Relaxed structures from a DFT study of MeOH adsorbed on amorphous SiO2 with 4.1 F per nm²

They can include metastable forms and reference structures, such as a clean host or a free molecule. Learned potentials proposed many of the starting structures, and made any amorphous part.

A slab (CF6H10O55Si29), relaxed in r2SCAN+rVV10 with the first 34 atoms held:
101
Lattice="12.0481 0 0 -0.1842 12.0409 0 0 0 27" pbc="T T F"
H 6.495 8.504 5
H 1.397 2.37 5.221
H 5.891 4.253 5.189
H 11.44 11.547 5.236
O 0.269 11.591 5.618
O 0.771 2.226 5.933
O 8.161 3.645 6.092
H 10.633 4.226 6.212
Si 6.606 3.958 6.436
Si 6.571 8.685 6.449
Si 0.771 0.764 6.654
O 7.192 10.182 6.744
H 2.94 4.14 6.884
Si 9.444 3.98 7.027
O 5.941 2.668 7.147
O 7.549 7.546 7.092
O 5.076 8.57 7.086
O 2.237 0.405 7.21
O 6.488 5.182 7.481
O 9.145 0.083 7.704
O 11.695 0.874 7.784
O 9.067 5.368 7.81
O 3.884 10.753 7.875
O 9.703 2.679 7.951
Si 7.654 6.183 7.968
Si 7.948 10.878 8
Si 3.326 0.06 8.346
Si 10.2 1.178 8.301
Si 4.285 9.267 8.312
O 8.806 9.659 8.647
O 2.967 8.441 8.835
O 6.863 11.426 9.101
O 5.329 9.28 9.562
O 2.308 11.819 9.685
Si 3.006 4.286 8.331
O 2.991 5.879 8.488
O 4.459 1.172 8.654
Si 5.369 2.506 8.663
O 4.392 3.754 8.991
O 1.809 3.558 9.146
O 7.326 6.436 9.525
Si 2.826 7.031 9.578
O 6.537 2.573 9.785
O 10.349 1.101 9.9
Si 9.182 9.472 10.221
O 1.384 6.804 10.29
O 10.669 9.999 10.501
O 11.729 3.279 10.557
H 5.207 4.898 10.589
O 4.112 7.042 10.576
Si 1.296 3.301 10.667
O 8.994 7.961 10.719
Si 7.116 11.506 10.71
O 9.039 3.193 10.76
Si 10.445 2.368 10.914
Si 4.986 8.388 10.919
Si 7.604 2.456 11.004
Si 7.674 7.044 10.977
Si 2.006 0.279 11.139
O 7.974 0.877 11.056
O 8.158 10.357 11.098
O 1.955 1.914 11.223
O 5.772 4.86 11.368
O 0.328 11.79 11.353
O 6.409 7.921 11.524
O 1.715 4.576 11.613
O 5.867 11.366 11.74
Si 1.179 6.114 11.751
Si 11.425 10.578 11.803
O 4.018 9.255 11.876
O 8.142 5.982 12.088
O 0.248 9.325 12.34
O 2.762 11.611 12.255
O 10.715 1.817 12.397
O 11.729 6.095 12.394
O 7.159 2.756 12.534
H 4.362 3.772 12.467
C 4.937 4.703 12.512
H 4.249 5.545 12.62
O 1.953 7.172 12.727
O 10.389 11.228 12.882
Si 3.379 10.279 12.957
H 5.584 4.668 13.385
Si 1.167 8.47 13.365
Si 5.928 11.356 13.383
Si 10.312 0.685 13.466
F 9.244 4.219 13.614
Si 8.623 5.67 13.57
F 7.134 10.457 13.838
O 8.799 1.002 13.91
Si 7.436 1.869 13.868
O 2.295 9.495 13.878
O 4.561 10.739 13.943
O 6.245 0.791 13.986
Si 11.376 6.468 13.956
O 9.786 6.67 14.073
O 0.129 7.802 14.424
F 7.427 5.748 14.573
F 11.239 0.847 14.723
F 11.832 5.272 14.866
F 7.356 2.827 15.102

A slab (CF6H10O55Si29), relaxed in r2SCAN+rVV10 with the first 34 atoms held:
101
Lattice="12.0481 0 0 -0.1842 12.0409 0 0 0 27" pbc="T T F"
H 6.495 8.504 5
H 1.397 2.37 5.221
H 5.891 4.253 5.189
H 11.44 11.547 5.236
O 0.269 11.591 5.618
O 0.771 2.226 5.933
O 8.161 3.645 6.092
H 10.633 4.226 6.212
Si 6.606 3.958 6.436
Si 6.571 8.685 6.449
Si 0.771 0.764 6.654
O 7.192 10.182 6.744
H 2.94 4.14 6.884
Si 9.444 3.98 7.027
O 5.941 2.668 7.147
O 7.549 7.546 7.092
O 5.076 8.57 7.086
O 2.237 0.405 7.21
O 6.488 5.182 7.481
O 9.145 0.083 7.704
O 11.695 0.874 7.784
O 9.067 5.368 7.81
O 3.884 10.753 7.875
O 9.703 2.679 7.951
Si 7.654 6.183 7.968
Si 7.948 10.878 8
Si 3.326 0.06 8.346
Si 10.2 1.178 8.301
Si 4.285 9.267 8.312
O 8.806 9.659 8.647
O 2.967 8.441 8.835
O 6.863 11.426 9.101
O 5.329 9.28 9.562
O 2.308 11.819 9.685
Si 3.008 4.307 8.326
O 3.037 5.903 8.451
O 4.477 1.158 8.656
Si 5.354 2.515 8.658
O 4.367 3.737 8.991
O 1.776 3.644 9.141
O 7.317 6.458 9.52
Si 2.859 7.021 9.571
O 6.535 2.631 9.776
O 10.346 1.104 9.904
Si 9.187 9.489 10.223
O 1.415 6.781 10.277
O 10.662 10.043 10.499
O 11.744 3.276 10.575
O 4.136 7.033 10.584
Si 1.315 3.322 10.665
O 9.017 7.972 10.739
Si 7.101 11.499 10.708
O 9.047 3.19 10.753
Si 10.458 2.371 10.917
Si 4.979 8.394 10.921
Si 7.611 2.453 10.969
Si 7.676 7.086 10.955
Si 2.01 0.303 11.136
O 7.951 0.877 11.052
O 2.014 1.933 11.139
O 8.148 10.356 11.101
O 0.319 11.84 11.349
O 6.416 7.951 11.52
O 1.727 4.577 11.644
Si 1.189 6.113 11.743
O 5.849 11.36 11.732
Si 11.42 10.63 11.8
O 4.014 9.247 11.89
O 8.003 5.928 12.027
O 2.766 11.601 12.229
O 11.717 6.101 12.342
O 0.236 9.369 12.33
O 10.691 1.838 12.413
O 7.087 2.823 12.463
O 1.926 7.191 12.724
O 10.369 11.263 12.884
Si 3.358 10.279 12.954
Si 1.134 8.487 13.35
Si 5.886 11.393 13.373
Si 10.235 0.711 13.456
H 3.424 2.272 13.463
Si 8.545 5.67 13.51
F 9.18 4.227 13.58
O 8.706 1.045 13.837
Si 7.353 1.929 13.803
O 6.156 0.856 13.924
O 1.539 1.66 13.905
Si 11.31 6.489 13.881
O 9.713 6.698 13.937
O 2.27 9.501 13.879
F 7.112 10.543 13.868
O 4.536 10.752 13.945
C 2.819 2.093 14.352
O 0.061 7.815 14.376
F 7.369 5.767 14.532
H 0.964 1.555 14.668
F 11.06 0.866 14.793
F 11.711 5.297 14.827
H 2.754 3.028 14.918
H 3.319 1.334 14.962
F 7.28 2.88 15.043

A slab (CF6H10O55Si29), relaxed in r2SCAN+rVV10 with the first 34 atoms held:
101
Lattice="12.0481 0 0 -0.1842 12.0409 0 0 0 27" pbc="T T F"
H 6.495 8.504 5
H 1.397 2.37 5.221
H 5.891 4.253 5.189
H 11.44 11.547 5.236
O 0.269 11.591 5.618
O 0.771 2.226 5.933
O 8.161 3.645 6.092
H 10.633 4.226 6.212
Si 6.606 3.958 6.436
Si 6.571 8.685 6.449
Si 0.771 0.764 6.654
O 7.192 10.182 6.744
H 2.94 4.14 6.884
Si 9.444 3.98 7.027
O 5.941 2.668 7.147
O 7.549 7.546 7.092
O 5.076 8.57 7.086
O 2.237 0.405 7.21
O 6.488 5.182 7.481
O 9.145 0.083 7.704
O 11.695 0.874 7.784
O 9.067 5.368 7.81
O 3.884 10.753 7.875
O 9.703 2.679 7.951
Si 7.654 6.183 7.968
Si 7.948 10.878 8
Si 3.326 0.06 8.346
Si 10.2 1.178 8.301
Si 4.285 9.267 8.312
O 8.806 9.659 8.647
O 2.967 8.441 8.835
O 6.863 11.426 9.101
O 5.329 9.28 9.562
O 2.308 11.819 9.685
Si 3.017 4.301 8.327
O 3.031 5.895 8.459
O 4.471 1.162 8.659
Si 5.358 2.514 8.659
O 4.38 3.743 8.991
O 1.8 3.603 9.141
O 7.317 6.452 9.522
Si 2.853 7.023 9.571
O 6.537 2.621 9.778
O 10.344 1.103 9.903
O 1.395 6.784 10.25
Si 9.188 9.486 10.22
O 11.732 3.288 10.541
O 10.663 10.039 10.494
O 4.124 7.036 10.59
Si 1.301 3.321 10.658
O 9.02 7.968 10.734
Si 7.105 11.496 10.708
O 9.041 3.191 10.756
Si 10.455 2.377 10.908
Si 4.963 8.4 10.933
Si 7.61 2.446 10.974
Si 7.669 7.099 10.95
Si 2.004 0.296 11.134
O 7.959 0.873 11.056
O 8.152 10.353 11.099
O 1.961 1.931 11.203
O 0.316 11.828 11.352
O 6.421 7.981 11.502
O 1.7 4.587 11.625
Si 1.161 6.127 11.717
O 5.853 11.362 11.73
O 3.974 9.303 11.829
Si 11.404 10.627 11.804
O 7.981 5.95 12.042
O 11.695 6.107 12.329
O 2.741 11.635 12.268
O 10.717 1.854 12.402
O 0.208 9.369 12.351
O 7.084 2.817 12.466
H 5.254 5.217 12.736
O 1.903 7.204 12.689
O 10.35 11.28 12.869
Si 3.352 10.286 12.952
H 3.58 5.358 13.295
Si 1.133 8.489 13.351
Si 5.895 11.382 13.371
Si 10.259 0.732 13.459
Si 8.547 5.705 13.516
F 9.15 4.252 13.604
C 4.613 5.575 13.551
O 4.719 6.985 13.728
Si 7.361 1.931 13.811
O 6.183 0.839 13.933
O 8.736 1.083 13.855
Si 11.314 6.492 13.877
O 9.719 6.726 13.933
O 2.262 9.51 13.872
F 7.12 10.522 13.858
O 4.544 10.738 13.933
H 5.559 7.152 14.164
O 0.077 7.802 14.386
H 4.867 5.033 14.465
F 7.385 5.848 14.56
F 11.136 0.876 14.752
F 11.696 5.282 14.804
F 7.26 2.894 15.041

A slab (CF6H10O55Si29), relaxed in r2SCAN+rVV10 with the first 34 atoms held:
101
Lattice="12.0481 0 0 -0.1842 12.0409 0 0 0 27" pbc="T T F"
H 6.495 8.504 5
H 1.397 2.37 5.221
H 5.891 4.253 5.189
H 11.44 11.547 5.236
O 0.269 11.591 5.618
O 0.771 2.226 5.933
O 8.161 3.645 6.092
H 10.633 4.226 6.212
Si 6.606 3.958 6.436
Si 6.571 8.685 6.449
Si 0.771 0.764 6.654
O 7.192 10.182 6.744
H 2.94 4.14 6.884
Si 9.444 3.98 7.027
O 5.941 2.668 7.147
O 7.549 7.546 7.092
O 5.076 8.57 7.086
O 2.237 0.405 7.21
O 6.488 5.182 7.481
O 9.145 0.083 7.704
O 11.695 0.874 7.784
O 9.067 5.368 7.81
O 3.884 10.753 7.875
O 9.703 2.679 7.951
Si 7.654 6.183 7.968
Si 7.948 10.878 8
Si 3.326 0.06 8.346
Si 10.2 1.178 8.301
Si 4.285 9.267 8.312
O 8.806 9.659 8.647
O 2.967 8.441 8.835
O 6.863 11.426 9.101
O 5.329 9.28 9.562
O 2.308 11.819 9.685
Si 3.007 4.285 8.327
O 2.982 5.882 8.479
O 4.466 1.168 8.659
Si 5.364 2.516 8.667
O 4.388 3.757 8.969
O 1.804 3.566 9.144
O 7.311 6.445 9.524
Si 2.823 7.027 9.57
O 6.542 2.603 9.786
O 10.345 1.096 9.901
Si 9.182 9.475 10.221
O 1.386 6.813 10.29
O 10.668 10.002 10.496
O 11.732 3.274 10.557
O 4.117 7.032 10.574
Si 1.301 3.303 10.665
O 8.999 7.961 10.734
Si 7.108 11.5 10.709
O 9.041 3.185 10.758
Si 10.448 2.364 10.914
Si 4.974 8.396 10.918
Si 7.603 2.451 10.999
Si 7.668 7.063 10.965
Si 2.003 0.284 11.136
O 7.959 0.871 11.062
H 4.782 5.234 11.114
O 8.153 10.352 11.097
O 1.955 1.915 11.222
O 0.32 11.801 11.343
O 6.396 7.925 11.522
O 1.707 4.581 11.613
O 5.176 4.58 11.702
Si 1.17 6.116 11.746
O 5.856 11.348 11.733
Si 11.424 10.587 11.796
O 3.996 9.249 11.873
O 8.025 5.939 12.057
O 0.254 9.336 12.324
O 2.746 11.605 12.257
O 10.713 1.815 12.399
O 11.71 6.103 12.361
O 7.159 2.776 12.524
O 1.936 7.168 12.734
O 10.384 11.228 12.877
C 4.794 4.921 13.029
Si 3.362 10.276 12.96
H 3.734 4.72 13.209
H 5.001 5.972 13.26
Si 1.15 8.47 13.36
Si 5.914 11.356 13.376
Si 10.301 0.684 13.463
Si 8.57 5.668 13.534
F 9.224 4.234 13.588
H 5.383 4.306 13.706
F 7.122 10.463 13.841
O 8.784 1.002 13.897
Si 7.425 1.875 13.851
Si 11.32 6.488 13.909
O 2.282 9.488 13.884
O 4.55 10.735 13.938
O 6.23 0.799 13.961
O 9.727 6.707 13.971
O 0.082 7.811 14.396
F 7.41 5.748 14.576
F 11.218 0.841 14.728
F 11.731 5.292 14.841
F 7.346 2.824 15.093
